Relaxed structures: GaSb/In0.3125Al0.6875As on AlAs0.55Sb0.45(001)

Each layer is strained to the substrate's lattice, and an alloy is one quasirandom cell.

Bulk In0.3125Al0.6875As, strained in its (001) plane (11 Al, 16 As and 5 In atoms), relaxed in r2SCAN+rVV10:
32
Lattice="8.3297 0 0 0 8.3297 0 0 0 11.3807" pbc="T T T"
In 0.007 4.2 0.716
Al 4.163 4.199 0.711
In 0.008 8.292 0.711
In 4.159 8.297 0.705
As 2.182 4.166 2.223
As 6.149 4.278 2.159
As 6.248 8.224 2.248
As 2.085 0.002 2.311
Al 2.098 2.1 3.636
In 6.233 2.106 3.637
Al 2.099 6.232 3.628
Al 6.232 6.23 3.632
As 4.176 6.247 5.007
As 8.32 6.233 4.983
As 0.098 2.091 5.091
As 4.066 2.083 5.116
Al 4.165 4.195 6.401
Al 8.328 4.192 6.397
Al 4.165 8.299 6.405
Al 8.328 8.297 6.401
As 2.082 4.273 7.712
As 2.092 8.222 7.737
As 6.234 0 7.796
As 6.246 4.163 7.772
In 2.102 2.097 9.174
Al 6.228 2.098 9.174
Al 2.098 6.232 9.17
Al 6.23 6.231 9.164
As 0.008 6.244 10.467
As 8.23 2.082 10.581
As 4.153 6.148 10.556
As 4.264 2.181 10.669

A superlattice of the two layers (15 Al, 24 As, 24 Ga, 9 In and 24 Sb atoms), relaxed in r2SCAN:
96
Lattice="8.3297 0 0 0 8.3297 0 0 0 35.996" pbc="T T T"
Ga 0.028 4.182 0.824
Ga 4.139 4.181 0.84
Ga 0.027 8.313 0.782
Ga 4.14 8.312 0.829
Sb 6.26 0.001 2.352
Sb 2.079 4.186 2.427
Sb 6.253 4.163 2.369
Sb 2.071 8.309 2.407
Ga 6.252 2.078 3.935
Ga 6.251 6.251 3.932
Ga 2.079 2.078 3.951
Ga 2.079 6.252 3.996
Sb 4.17 2.079 5.513
Sb 8.326 2.081 5.518
Sb 8.313 6.249 5.532
Sb 4.181 6.25 5.526
Ga 4.17 0.003 7.091
Ga 8.325 0.003 7.091
Ga 4.17 4.162 7.09
Ga 8.325 4.162 7.09
Sb 2.081 0 8.655
Sb 6.248 0.002 8.662
Sb 2.08 4.165 8.658
Sb 6.25 4.163 8.665
Ga 2.078 2.08 10.228
Ga 6.251 2.08 10.229
Ga 6.251 6.25 10.231
Ga 2.079 6.25 10.23
Sb 4.167 2.082 11.787
Sb 8.327 2.073 11.805
Sb 4.165 6.249 11.793
Sb 8.329 6.257 11.811
Ga 4.168 0.004 13.358
Ga 8.325 0.004 13.403
Ga 4.169 4.161 13.353
Ga 8.324 4.162 13.363
Sb 2.106 0.012 14.944
Sb 2.087 4.152 14.911
Sb 6.241 4.164 14.932
Sb 6.222 0.003 14.964
Ga 2.108 2.097 16.517
Ga 6.218 2.097 16.528
Ga 2.108 6.232 16.469
Ga 6.218 6.234 16.521
Sb 0.004 2.081 18.036
Sb 0.023 6.248 17.997
Sb 4.157 2.176 18.135
Sb 4.136 6.154 18.096
In 0.031 4.183 19.809
Al 4.134 4.184 19.838
In 0.037 8.311 19.811
In 4.131 8.312 19.802
As 6.157 4.262 21.233
As 6.247 8.236 21.314
As 2.086 0.003 21.438
As 2.171 4.164 21.355
In 6.234 2.1 22.728
Al 2.096 6.235 22.74
Al 6.234 6.233 22.695
Al 2.096 2.096 22.753
As 4.187 6.246 24.086
As 8.308 6.233 24.066
As 0.092 2.091 24.187
As 4.072 2.083 24.209
Al 4.171 4.197 25.481
Al 8.323 4.194 25.479
Al 4.17 8.297 25.483
Al 8.324 8.296 25.482
As 6.246 4.163 26.848
As 2.083 4.275 26.781
As 2.092 8.221 26.804
As 6.234 0 26.871
In 2.101 2.097 28.24
Al 6.229 2.097 28.241
Al 2.097 6.233 28.232
Al 6.231 6.232 28.228
As 0.008 6.245 29.522
As 8.228 2.08 29.645
As 4.155 6.149 29.607
As 4.267 2.179 29.728
Al 4.168 4.203 31.135
In 0.004 8.287 31.149
In 4.165 8.292 31.139
In 0.003 4.204 31.15
As 2.189 4.17 32.634
As 6.144 4.29 32.588
As 2.088 0 32.734
As 6.246 8.213 32.69
Al 2.105 2.105 34.032
In 6.23 2.111 34.045
Al 2.104 6.228 34.036
Al 6.229 6.225 34.082
As 0.015 6.222 35.392
As 4.152 6.242 35.437
As 0.105 2.105 35.465
As 4.062 2.086 35.51
